Relaxed structures: P21/c BaO2H2(001) on Pnma SrCaGe(001)

3 cells of BaO2H2(001) on 4 of SrCaGe(001), with [010] along [100]; the film is strained by +3.8% and −2.0% in the plane and −0.1% along its normal. The learned potential PET-MAD placed the film on the substrate, for up to three pairs of terminations. DFT then relaxed up to 6 Å on each side of the interface, with the rest of the substrate held and the rest of the film rigid, and the same atoms of each slab alone.

The interface (48 Ba, 40 Ca, 40 Ge, 96 H, 96 O and 40 Sr atoms), relaxed in r2SCAN+rVV10:
360
Lattice="0 8.089 0 -19.6907 0 0 0 0 53.76" pbc="T T F"
Sr -15.997 3.718 6.789
Sr -11.074 3.718 6.789
Sr -6.151 3.718 6.789
Sr -1.229 3.718 6.789
Ge -18.461 1.967 7.623
Ge -13.539 1.967 7.623
Ge -8.616 1.967 7.623
Ge -3.693 1.967 7.623
Ca -18.465 7.097 7.605
Ca -13.543 7.097 7.605
Ca -8.62 7.097 7.605
Ca -3.697 7.097 7.605
Ca -15.999 1.132 9.089
Ca -11.076 1.132 9.089
Ca -6.154 1.132 9.089
Ca -1.231 1.132 9.089
Ge -16.004 6.144 9.225
Ge -11.081 6.144 9.225
Ge -6.159 6.144 9.225
Ge -1.236 6.144 9.225
Sr -18.461 3.943 10.021
Sr -13.538 3.943 10.021
Sr -8.615 3.943 10.021
Sr -3.693 3.943 10.021
Sr -18.459 7.968 11.293
Sr -13.537 7.968 11.293
Sr -8.614 7.968 11.293
Sr -3.691 7.968 11.293
Ge -15.999 2.159 11.979
Ge -11.076 2.159 11.979
Ge -6.153 2.159 11.979
Ge -1.231 2.159 11.979
Ca -15.999 5.239 12.27
Ca -11.076 5.239 12.27
Ca -6.153 5.239 12.27
Ca -1.231 5.239 12.27
Ca -18.46 2.85 13.623
Ca -13.537 2.85 13.623
Ca -8.615 2.85 13.623
Ca -3.692 2.85 13.623
Ge -18.46 5.931 13.913
Ge -13.537 5.931 13.913
Ge -8.615 5.931 13.913
Ge -3.692 5.931 13.913
Sr -15.999 0.174 14.578
Sr -11.076 0.174 14.578
Sr -6.153 0.174 14.578
Sr -1.231 0.174 14.578
Sr -15.999 4.219 15.872
Sr -11.076 4.219 15.872
Sr -6.153 4.219 15.872
Sr -1.231 4.219 15.872
Ge -18.46 1.886 16.537
Ge -13.537 1.886 16.537
Ge -8.615 1.886 16.537
Ge -3.692 1.886 16.537
Ca -18.46 6.894 16.827
Ca -13.537 6.894 16.827
Ca -8.615 6.894 16.827
Ca -3.692 6.894 16.827
Ca -15.999 1.195 18.18
Ca -11.076 1.195 18.18
Ca -6.153 1.195 18.18
Ca -1.231 1.195 18.18
Ge -15.999 6.203 18.471
Ge -11.076 6.203 18.471
Ge -6.153 6.203 18.471
Ge -1.231 6.203 18.471
Sr -18.46 3.87 19.136
Sr -13.537 3.87 19.136
Sr -8.615 3.87 19.136
Sr -3.692 3.87 19.136
Sr -18.46 7.915 20.43
Sr -13.537 7.915 20.43
Sr -8.615 7.915 20.43
Sr -3.692 7.915 20.43
Ge -15.999 2.159 21.095
Ge -11.076 2.159 21.095
Ge -6.153 2.159 21.095
Ge -1.231 2.159 21.095
Ca -15.999 5.239 21.385
Ca -11.076 5.239 21.385
Ca -6.153 5.239 21.385
Ca -1.231 5.239 21.385
Ca -18.46 2.85 22.738
Ca -13.537 2.85 22.738
Ca -8.615 2.85 22.738
Ca -3.692 2.85 22.738
Ge -18.46 5.931 23.029
Ge -13.537 5.931 23.029
Ge -8.615 5.931 23.029
Ge -3.692 5.931 23.029
Sr -1.268 0.161 23.638
Sr -15.995 0.125 23.703
Sr -11.083 0.172 23.748
Sr -6.126 0.166 23.688
Sr -1.283 4.216 24.876
Sr -15.97 4.234 24.957
Sr -6.137 4.255 24.961
Sr -11.099 4.215 25.135
Ge -18.528 1.877 25.591
Ge -3.647 1.866 25.555
Ge -8.538 1.927 25.697
Ge -13.541 1.922 25.847
Ca -18.52 6.94 25.923
Ca -8.608 6.918 25.95
Ca -3.688 6.878 26.029
Ca -13.514 6.906 26.072
Ca -1.274 1.05 27.204
Ca -5.993 1.219 27.228
Ca -16.162 1.107 27.264
Ca -10.911 1.336 27.461
Ge -1.218 6.09 27.502
Ge -16.124 6.172 27.469
Ge -6.145 6.266 27.549
Ge -11.03 6.281 27.676
Sr -18.642 3.975 27.891
Sr -3.515 3.705 28.207
Sr -8.241 3.88 28.421
Sr -14.14 3.904 28.63
O -1.842 2.028 29.25
O -5.88 2.665 29.194
O -15.649 1.972 29.401
O -9.625 2.05 29.437
H -1.041 2.523 29.506
H -18.696 0.17 29.735
H -2.079 5.198 29.656
Ba -8.396 7.732 29.68
H -11.341 7.77 29.701
H -4.957 7.96 29.666
H -5.63 1.947 29.804
Ba -14.116 7.804 29.824
H -16.478 2.04 29.894
H -10.264 1.873 30.142
H -12.314 2.082 30.343
H -18.918 2.259 30.303
O -19.068 3.223 30.268
O -2.723 4.992 30.389
Ba -1.969 7.719 30.52
O -11.529 0.005 30.624
O -4.776 0.026 30.616
O -12.72 2.922 30.607
O -18.821 0.158 30.698
O -8.418 5.034 30.654
O -14.909 5.304 30.703
Ba -5.268 5.425 30.71
Ba -17.688 5.771 30.669
Ba -11.156 5.248 30.8
H -4.398 2.72 31.383
H -14.244 5.405 31.421
H -7.941 5.346 31.452
H -17.885 3.17 31.625
H -11.418 2.921 31.851
Ba -1.506 3.472 32.162
O -4.428 3.122 32.263
O -7.749 0.259 32.426
O -17.297 3.206 32.407
O -14.245 0.271 32.547
Ba -8.154 2.95 32.525
O -10.69 3.043 32.498
Ba -14.687 3.052 32.459
H -2.908 5.957 32.498
H -8.61 7.907 32.548
O -0.12 5.66 32.591
H -15.828 6.173 32.551
H -15.148 8.002 32.592
O -13.143 5.539 32.738
H -13.469 6.454 32.717
H -7.087 6.519 32.719
H -0.358 6.589 32.689
H -9.188 5.951 32.818
O -1.348 0.724 32.894
O -6.917 5.569 32.864
O -3.561 6.436 33.023
O -9.948 6.509 33.032
O -16.551 6.665 32.971
Ba -11.632 0.54 33.183
Ba -5.057 0.562 33.158
Ba -18.276 0.745 33.21
H -1.93 1.078 33.587
Ba -4.875 4.602 34.504
Ba -17.991 4.669 34.518
Ba -11.434 4.614 34.573
O -13.043 2.523 34.702
O -6.497 2.493 34.663
O -19.578 2.608 34.812
H -16.199 2.356 35.017
H -9.636 2.356 35.017
H -3.072 2.356 35.017
O -15.377 4.275 35.042
O -8.813 4.275 35.042
O -2.249 4.275 35.042
H -14.525 3.81 35.061
H -7.961 3.81 35.061
H -1.398 3.81 35.061
O -16.432 1.42 35.151
O -9.868 1.42 35.151
O -3.305 1.42 35.151
Ba -14.917 7.045 35.184
Ba -8.354 7.045 35.184
Ba -1.79 7.045 35.184
H -13.631 2.032 35.297
H -7.068 2.032 35.297
H -0.504 2.032 35.297
O -18.82 7.148 35.323
O -12.257 7.148 35.323
O -5.693 7.148 35.323
H -18.076 7.042 35.965
H -11.513 7.042 35.965
H -4.949 7.042 35.965
H -15.199 1.319 36.337
H -8.636 1.319 36.337
H -2.072 1.319 36.337
O -14.454 1.211 36.977
O -7.89 1.211 36.977
O -1.326 1.211 36.977
H -19.64 6.327 37.004
H -13.076 6.327 37.004
H -6.513 6.327 37.004
Ba -18.359 1.316 37.12
Ba -11.796 1.316 37.12
Ba -5.232 1.316 37.12
H -18.744 4.553 37.246
H -12.181 4.553 37.246
H -5.617 4.553 37.246
O -16.847 6.941 37.153
O -10.283 6.941 37.153
O -3.72 6.941 37.153
O -17.895 4.082 37.259
O -11.332 4.082 37.259
O -4.768 4.082 37.259
H -17.081 6.005 37.286
H -10.517 6.005 37.286
H -3.954 6.005 37.286
O -13.635 5.81 37.608
O -7.071 5.81 37.608
O -0.508 5.81 37.608
Ba -15.297 3.735 37.81
Ba -8.734 3.735 37.81
Ba -2.17 3.735 37.81
Ba -15.086 7.777 39.108
Ba -8.523 7.777 39.108
Ba -1.959 7.777 39.108
O -16.751 1.762 39.313
O -10.188 1.762 39.313
O -3.624 1.762 39.313
H -13.307 1.959 39.632
H -6.743 1.959 39.632
H -0.18 1.959 39.632
O -19.052 0.039 39.66
O -12.488 0.039 39.66
O -5.925 0.039 39.66
H -18.202 0.508 39.678
H -11.638 0.508 39.678
H -5.074 0.508 39.678
O -13.542 2.894 39.769
O -6.979 2.894 39.769
O -0.415 2.894 39.769
Ba -18.591 5.363 39.803
Ba -12.028 5.363 39.803
Ba -5.464 5.363 39.803
H -17.309 2.287 39.912
H -10.745 2.287 39.912
H -4.181 2.287 39.912
O -15.931 5.251 39.941
O -9.367 5.251 39.941
O -2.804 5.251 39.941
H -15.187 5.362 40.583
H -8.623 5.362 40.583
H -2.06 5.362 40.583
H -18.874 2.998 40.952
H -12.311 2.998 40.952
H -5.747 2.998 40.952
O -18.13 3.106 41.593
O -11.566 3.106 41.593
O -5.003 3.106 41.593
H -16.751 6.074 41.628
H -10.188 6.074 41.628
H -3.624 6.074 41.628
Ba -15.473 2.999 41.738
Ba -8.909 2.999 41.738
Ba -2.345 2.999 41.738
O -13.957 5.462 41.767
O -7.394 5.462 41.767
O -0.83 5.462 41.767
O -15.008 0.233 41.875
O -8.444 0.233 41.875
O -1.88 0.233 41.875
H -14.185 6.399 41.903
H -7.621 6.399 41.903
H -1.057 6.399 41.903
H -15.856 7.851 41.857
H -9.293 7.851 41.857
H -2.729 7.851 41.857
O -17.342 6.568 42.218
O -10.779 6.568 42.218
O -4.215 6.568 42.218
Ba -18.95 0.611 42.366
Ba -12.387 0.611 42.366
Ba -5.823 0.611 42.366
Ba -18.771 4.627 43.789
Ba -12.207 4.627 43.789
Ba -5.644 4.627 43.789
O -13.758 2.482 43.905
O -7.195 2.482 43.905
O -0.631 2.482 43.905
O -16.195 4.214 44.227
O -9.632 4.214 44.227
O -3.068 4.214 44.227
H -16.858 2.186 44.324
H -10.294 2.186 44.324
H -3.731 2.186 44.324
H -15.247 4.022 44.265
H -8.684 4.022 44.265
H -2.12 4.022 44.265
O -17.182 1.278 44.431
O -10.619 1.278 44.431
O -4.055 1.278 44.431
Ba -15.693 7.077 44.396
Ba -9.129 7.077 44.396
Ba -2.566 7.077 44.396
O -19.591 7.277 44.474
O -13.027 7.277 44.474
O -6.464 7.277 44.474
H -14.436 2.227 44.551
H -7.873 2.227 44.551
H -1.309 2.227 44.551
H -18.782 7.037 44.994
H -12.219 7.037 44.994
H -5.655 7.037 44.994
H -13.62 6.211 45.904
H -7.056 6.211 45.904
H -0.493 6.211 45.904
H -15.867 1.376 45.953
H -9.304 1.376 45.953
H -2.74 1.376 45.953
O -17.599 6.65 46.175
O -11.036 6.65 46.175
O -4.472 6.65 46.175
Ba -19.121 1.173 46.259
Ba -12.557 1.173 46.259
Ba -5.994 1.173 46.259
O -14.181 5.533 46.304
O -7.617 5.533 46.304
O -1.054 5.533 46.304
O -15.108 1.679 46.478
O -8.544 1.679 46.478
O -1.981 1.679 46.478
O -18.568 3.655 46.635
O -12.005 3.655 46.635
O -5.441 3.655 46.635
H -19.342 4.248 46.69
H -12.778 4.248 46.69
H -6.215 4.248 46.69
H -18.195 6.092 46.689
H -11.632 6.092 46.689
H -5.068 6.092 46.689
Ba -16.068 4.103 46.894
Ba -9.505 4.103 46.894
Ba -2.941 4.103 46.894

The strained slab of P21/c BaO2H2(001) alone (48 Ba, 96 H and 96 O atoms), relaxed in r2SCAN+rVV10:
240
Lattice="0 8.089 0 -19.6907 0 0 0 0 30.72" pbc="T T F"
H -1.754 4.539 6.72
H -3.054 2.3 6.887
H -19.251 2.479 7.028
Ba -7.602 0.125 7.138
Ba -14.324 0.136 7.212
H -4.545 0.262 7.278
O -2.394 4.951 7.311
H -11.018 0.229 7.42
H -18.268 0.384 7.42
H -12.224 2.069 7.388
O -11.84 7.785 7.382
O -5.058 7.558 7.515
O -3.217 1.681 7.607
H -16.958 2.094 7.607
H -5.487 2.145 7.574
O -19.16 3.272 7.566
O -15.322 5.812 7.645
O -8.603 5.757 7.625
O -6.385 2.492 7.679
O -19.031 7.939 7.687
Ba -4.958 4.958 7.847
O -9.621 1.333 7.928
O -16.391 1.376 7.909
O -12.848 2.595 7.904
Ba -11.185 5.35 7.852
Ba -17.888 5.585 7.907
Ba -1.874 7.503 8.014
H -14.528 5.548 8.142
H -10.161 2.098 8.169
H -7.933 5.562 8.303
H -3.866 2.657 8.866
H -17.98 3.197 8.861
H -11.595 3.071 9.043
Ba -1.404 3.413 9.45
O -10.778 3.307 9.545
Ba -14.771 3.135 9.624
O -17.43 3.484 9.622
O -13.205 5.413 9.611
H -15.988 6.41 9.569
H -9.343 6.37 9.561
H -8.506 0.055 9.718
Ba -8.11 3.044 9.66
O -4.083 3.201 9.661
H -13.535 6.318 9.727
H -15.174 0.042 9.827
O -14.226 0.25 9.835
O -7.55 0.162 9.826
O -6.707 5.366 9.77
O -0.269 5.754 9.806
H -6.954 6.305 9.824
O -3.471 6.434 10.038
H -2.724 5.827 10.108
O -10.085 6.58 10.148
O -1.282 0.725 10.189
H -0.007 6.598 10.186
O -16.683 6.71 10.178
Ba -5.003 0.628 10.285
Ba -11.625 0.671 10.261
Ba -18.181 0.873 10.277
H -1.886 1.143 10.826
Ba -4.863 4.649 11.688
Ba -11.432 4.718 11.683
O -6.46 2.545 11.815
O -13.061 2.608 11.824
Ba -17.982 4.766 11.758
O -19.581 2.697 11.954
H -16.195 2.436 12.159
H -9.631 2.436 12.159
H -3.068 2.436 12.159
H -14.52 3.89 12.203
H -7.957 3.89 12.203
H -1.393 3.89 12.203
O -15.372 4.355 12.184
O -8.809 4.355 12.184
O -2.245 4.355 12.184
O -16.427 1.5 12.292
O -9.864 1.5 12.292
O -3.3 1.5 12.292
Ba -14.912 7.125 12.326
Ba -8.349 7.125 12.326
Ba -1.785 7.125 12.326
H -13.627 2.112 12.438
H -7.063 2.112 12.438
H -0.499 2.112 12.438
O -18.816 7.228 12.464
O -12.252 7.228 12.464
O -5.689 7.228 12.464
H -18.072 7.122 13.107
H -11.508 7.122 13.107
H -4.945 7.122 13.107
H -15.195 1.399 13.479
H -8.631 1.399 13.479
H -2.067 1.399 13.479
O -14.449 1.291 14.118
O -7.885 1.291 14.118
O -1.322 1.291 14.118
H -19.636 6.407 14.146
H -13.072 6.407 14.146
H -6.508 6.407 14.146
Ba -18.355 1.396 14.261
Ba -11.791 1.396 14.261
Ba -5.227 1.396 14.261
O -16.842 7.021 14.294
O -10.279 7.021 14.294
O -3.715 7.021 14.294
O -17.891 4.162 14.4
O -11.327 4.162 14.4
O -4.764 4.162 14.4
H -18.74 4.633 14.388
H -12.176 4.633 14.388
H -5.613 4.633 14.388
H -17.076 6.085 14.427
H -10.513 6.085 14.427
H -3.949 6.085 14.427
O -13.63 5.89 14.75
O -7.067 5.89 14.75
O -0.503 5.89 14.75
Ba -15.293 3.815 14.951
Ba -8.729 3.815 14.951
Ba -2.166 3.815 14.951
Ba -15.082 7.857 16.249
Ba -8.518 7.857 16.249
Ba -1.955 7.857 16.249
O -16.747 1.841 16.454
O -10.183 1.841 16.454
O -3.62 1.841 16.454
O -19.047 0.119 16.802
O -12.484 0.119 16.802
O -5.92 0.119 16.802
H -18.197 0.588 16.819
H -11.634 0.588 16.819
H -5.07 0.588 16.819
H -13.302 2.039 16.773
H -6.739 2.039 16.773
H -0.175 2.039 16.773
O -13.538 2.974 16.91
O -6.974 2.974 16.91
O -0.411 2.974 16.91
Ba -18.587 5.443 16.944
Ba -12.023 5.443 16.944
Ba -5.46 5.443 16.944
H -17.304 2.367 17.053
H -10.741 2.367 17.053
H -4.177 2.367 17.053
O -15.926 5.331 17.082
O -9.363 5.331 17.082
O -2.799 5.331 17.082
H -15.183 5.443 17.725
H -8.619 5.443 17.725
H -2.055 5.443 17.725
H -18.87 3.078 18.093
H -12.306 3.078 18.093
H -5.743 3.078 18.093
O -18.125 3.186 18.735
O -11.562 3.186 18.735
O -4.998 3.186 18.735
H -16.747 6.154 18.77
H -10.183 6.154 18.77
H -3.619 6.154 18.77
Ba -15.468 3.079 18.88
Ba -8.905 3.079 18.88
Ba -2.341 3.079 18.88
O -13.953 5.542 18.908
O -7.389 5.542 18.908
O -0.826 5.542 18.908
O -15.003 0.313 19.017
O -8.44 0.313 19.017
O -1.876 0.313 19.017
H -14.18 6.479 19.044
H -7.617 6.479 19.044
H -1.053 6.479 19.044
H -15.851 7.931 18.999
H -9.288 7.931 18.999
H -2.724 7.931 18.999
O -17.338 6.648 19.36
O -10.774 6.648 19.36
O -4.21 6.648 19.36
Ba -18.946 0.691 19.507
Ba -12.382 0.691 19.507
Ba -5.819 0.691 19.507
Ba -18.766 4.707 20.931
Ba -12.203 4.707 20.931
Ba -5.639 4.707 20.931
O -13.754 2.562 21.047
O -7.19 2.562 21.047
O -0.627 2.562 21.047
H -15.243 4.102 21.406
H -8.679 4.102 21.406
H -2.116 4.102 21.406
O -16.191 4.294 21.368
O -9.627 4.294 21.368
O -3.063 4.294 21.368
H -16.853 2.266 21.466
H -10.29 2.266 21.466
H -3.726 2.266 21.466
Ba -15.688 7.157 21.538
Ba -9.125 7.157 21.538
Ba -2.561 7.157 21.538
O -17.178 1.358 21.572
O -10.614 1.358 21.572
O -4.051 1.358 21.572
O -19.587 7.357 21.616
O -13.023 7.357 21.616
O -6.459 7.357 21.616
H -14.432 2.307 21.692
H -7.868 2.307 21.692
H -1.305 2.307 21.692
H -18.777 7.117 22.135
H -12.214 7.117 22.135
H -5.65 7.117 22.135
H -13.615 6.291 23.045
H -7.052 6.291 23.045
H -0.488 6.291 23.045
H -15.863 1.456 23.095
H -9.299 1.456 23.095
H -2.736 1.456 23.095
O -17.595 6.73 23.317
O -11.031 6.73 23.317
O -4.468 6.73 23.317
Ba -19.116 1.252 23.401
Ba -12.553 1.252 23.401
Ba -5.989 1.252 23.401
O -14.176 5.613 23.445
O -7.613 5.613 23.445
O -1.049 5.613 23.445
O -15.104 1.759 23.62
O -8.54 1.759 23.62
O -1.976 1.759 23.62
O -18.564 3.735 23.776
O -12 3.735 23.776
O -5.437 3.735 23.776
H -19.337 4.328 23.831
H -12.774 4.328 23.831
H -6.21 4.328 23.831
H -18.191 6.172 23.83
H -11.627 6.172 23.83
H -5.064 6.172 23.83
Ba -16.064 4.183 24.036
Ba -9.5 4.183 24.036
Ba -2.937 4.183 24.036
